Relaxed structures from a DFT study of As on P's site at the coherent twin boundary on (111) in InP (F-43m); a rotation twin

They can include metastable forms, forms that only their symmetry keeps from distorting, and reference structures, such as a clean host or a free molecule. Many lattices were held, and may come from another functional. Learned potentials proposed many of the starting structures, and made any amorphous part.

A periodic cell with the fault and a point defect at one site (1 As, 120 In and 119 P atoms), relaxed in r2SCAN:
240
Lattice="12.6145 -7.283 0 0 14.566 0 0 0 34.3467" pbc="T T T"
P 6.307 -3.641 2.566
P 10.512 -3.642 2.566
P 0 0 2.566
P 4.205 0 2.566
P 8.41 0 2.564
P 2.102 3.641 2.566
P 6.307 3.641 2.566
P 10.512 3.641 2.567
P 0 7.282 2.566
P 4.205 7.283 2.564
P 8.41 7.283 2.566
P 2.102 10.924 2.566
In 8.409 -4.855 3.423
In 2.102 -1.214 3.424
In 6.308 -1.214 3.423
In 10.512 -1.214 3.423
In 0 2.427 3.424
In 4.205 2.428 3.423
In 8.41 2.427 3.422
In 2.103 6.069 3.423
In 6.307 6.069 3.423
In 10.512 6.069 3.425
In 0 9.71 3.424
In 4.205 9.71 3.423
P 8.409 -4.855 5.997
P 2.103 -1.215 5.998
P 6.309 -1.213 5.996
P 10.511 -1.213 5.997
P 0 2.428 5.998
P 4.205 2.428 5.997
P 8.41 2.426 5.996
P 2.104 6.07 5.996
P 6.306 6.07 5.996
P 10.512 6.069 5.999
P 0 9.71 5.998
P 4.205 9.709 5.996
In 10.511 -6.069 6.859
In 4.207 -2.429 6.855
In 8.41 -2.427 6.86
In 2.103 1.214 6.859
In 6.307 1.214 6.86
In 10.512 1.214 6.86
In 0 4.858 6.855
In 4.205 4.855 6.861
In 8.407 4.854 6.855
In 2.103 8.497 6.86
In 6.308 8.496 6.86
In 0 12.137 6.859
P 10.512 -6.069 9.44
P 4.21 -2.431 9.435
P 8.411 -2.427 9.442
P 2.102 1.214 9.44
P 6.307 1.213 9.442
P 10.512 1.215 9.442
P 0 4.861 9.435
P 4.204 4.855 9.442
P 8.405 4.852 9.435
P 2.103 8.497 9.441
P 6.308 8.496 9.442
P 0 12.138 9.44
In 8.41 -4.855 10.297
In 2.109 -1.218 10.287
In 6.308 -1.214 10.298
In 10.512 -1.213 10.298
In 0 2.435 10.288
In 4.204 2.427 10.297
In 8.409 2.427 10.298
In 2.103 6.07 10.298
In 6.307 6.069 10.298
In 10.506 6.066 10.288
In 0 9.711 10.298
In 4.206 9.71 10.298
P 8.41 -4.854 12.872
P 2.112 -1.218 12.86
P 6.307 -1.214 12.872
P 10.513 -1.213 12.873
P 0.001 2.439 12.86
P 4.206 2.429 12.872
P 8.41 2.429 12.872
P 2.103 6.07 12.872
P 6.308 6.069 12.872
P 10.504 6.065 12.86
P 0 9.711 12.873
P 4.206 9.711 12.872
In 6.307 -3.64 13.732
In 10.511 -3.641 13.731
In 0 0.001 13.677
In 4.206 0.002 13.731
In 8.409 0 13.729
In 2.105 3.642 13.731
In 6.308 3.642 13.732
In 10.514 3.641 13.73
In 0.001 7.283 13.732
In 4.205 7.283 13.729
In 8.41 7.285 13.73
In 2.102 10.924 13.73
P 6.306 -3.64 16.307
P 10.505 -3.627 16.307
As 0.001 0.001 16.308
P 4.221 0 16.307
P 8.41 0.001 16.304
P 6.31 3.643 16.307
P 10.504 3.629 16.307
P 2.111 3.656 16.307
P 0.001 7.281 16.307
P 4.206 7.283 16.304
P 8.394 7.283 16.307
P 2.111 10.912 16.307
In 10.469 -6.043 17.185
In 4.204 -2.427 17.168
In 8.403 -2.421 17.167
In 2.147 1.24 17.185
In 6.317 1.217 17.167
In 10.511 1.205 17.167
In 0 4.855 17.168
In 4.212 4.862 17.167
In 8.411 4.856 17.169
In 2.105 8.488 17.167
In 6.299 8.501 17.167
In 0 12.088 17.185
P 4.206 -2.428 19.743
P 8.409 -2.427 19.743
P 6.309 1.215 19.743
P 10.513 1.213 19.743
P 0 4.857 19.743
P 4.207 4.856 19.743
P 8.41 4.855 19.743
P 2.102 8.496 19.743
P 6.307 8.498 19.743
P 10.505 -6.064 19.756
P 2.111 1.218 19.757
P 0.001 12.13 19.756
In 8.403 -4.851 20.61
In 2.105 -1.215 20.601
In 6.308 -1.212 20.601
In 10.511 -1.214 20.601
In 0 2.43 20.601
In 4.211 2.431 20.61
In 8.411 2.427 20.602
In 2.104 6.069 20.601
In 6.308 6.071 20.601
In 10.511 6.069 20.601
In 0 9.704 20.61
In 4.204 9.71 20.601
P 8.407 -4.854 23.182
P 2.102 -1.214 23.176
P 6.307 -1.213 23.175
P 10.512 -1.214 23.175
P 0 2.428 23.175
P 4.208 2.429 23.182
P 8.411 2.428 23.176
P 2.103 6.069 23.175
P 6.308 6.069 23.175
P 10.512 6.069 23.176
P 0 9.708 23.182
P 4.204 9.711 23.176
In 6.305 -3.64 24.041
In 10.512 -3.641 24.038
In 0 0 24.037
In 4.205 0 24.038
In 8.409 0 24.037
In 2.102 3.642 24.038
In 6.31 3.643 24.041
In 10.512 3.642 24.038
In 0 7.28 24.041
In 4.205 7.283 24.037
In 8.41 7.283 24.038
In 2.103 10.924 24.038
P 6.306 -3.641 26.621
P 10.512 -3.642 26.619
P 0 0 26.619
P 4.204 0 26.619
P 8.409 0 26.619
P 2.102 3.641 26.619
P 6.308 3.642 26.621
P 10.512 3.642 26.619
P 0 7.282 26.621
P 4.205 7.283 26.619
P 8.41 7.283 26.619
P 2.102 10.925 26.619
In 8.41 -4.855 27.474
In 2.102 -1.214 27.475
In 6.307 -1.213 27.476
In 10.512 -1.214 27.476
In 0 2.427 27.475
In 4.205 2.428 27.474
In 8.41 2.427 27.476
In 2.103 6.069 27.476
In 6.308 6.07 27.476
In 10.512 6.069 27.476
In 0 9.71 27.475
In 4.204 9.71 27.476
P 8.409 -4.856 30.048
P 2.102 -1.214 30.049
P 6.307 -1.214 30.05
P 10.511 -1.214 30.049
P 0 2.427 30.049
P 4.204 2.427 30.049
P 8.409 2.427 30.05
P 2.102 6.069 30.049
P 6.307 6.069 30.049
P 10.512 6.069 30.05
P 0 9.71 30.049
P 4.204 9.71 30.05
In 10.512 -6.069 30.906
In 4.204 -2.428 30.906
In 8.409 -2.428 30.906
In 2.102 1.214 30.906
In 6.307 1.214 30.906
In 10.512 1.214 30.906
In 0 4.855 30.906
In 4.205 4.855 30.906
In 8.41 4.855 30.906
In 2.102 8.497 30.906
In 6.307 8.497 30.906
In 0 12.138 30.907
P 10.512 -6.07 33.481
P 4.204 -2.428 33.481
P 8.409 -2.428 33.481
P 2.102 1.213 33.481
P 6.307 1.213 33.481
P 10.512 1.214 33.481
P 0 4.855 33.481
P 4.204 4.855 33.481
P 8.409 4.855 33.481
P 2.102 8.496 33.481
P 6.307 8.496 33.481
P 0 12.138 33.481
In 6.307 -3.642 34.338
In 10.512 -3.642 34.338
In 0 0 34.338
In 4.205 0 34.338
In 8.41 0 34.337
In 2.102 3.641 34.338
In 6.307 3.641 34.338
In 10.512 3.641 34.339
In 0 7.282 34.338
In 4.205 7.283 34.337
In 8.41 7.283 34.338
In 2.102 10.924 34.338
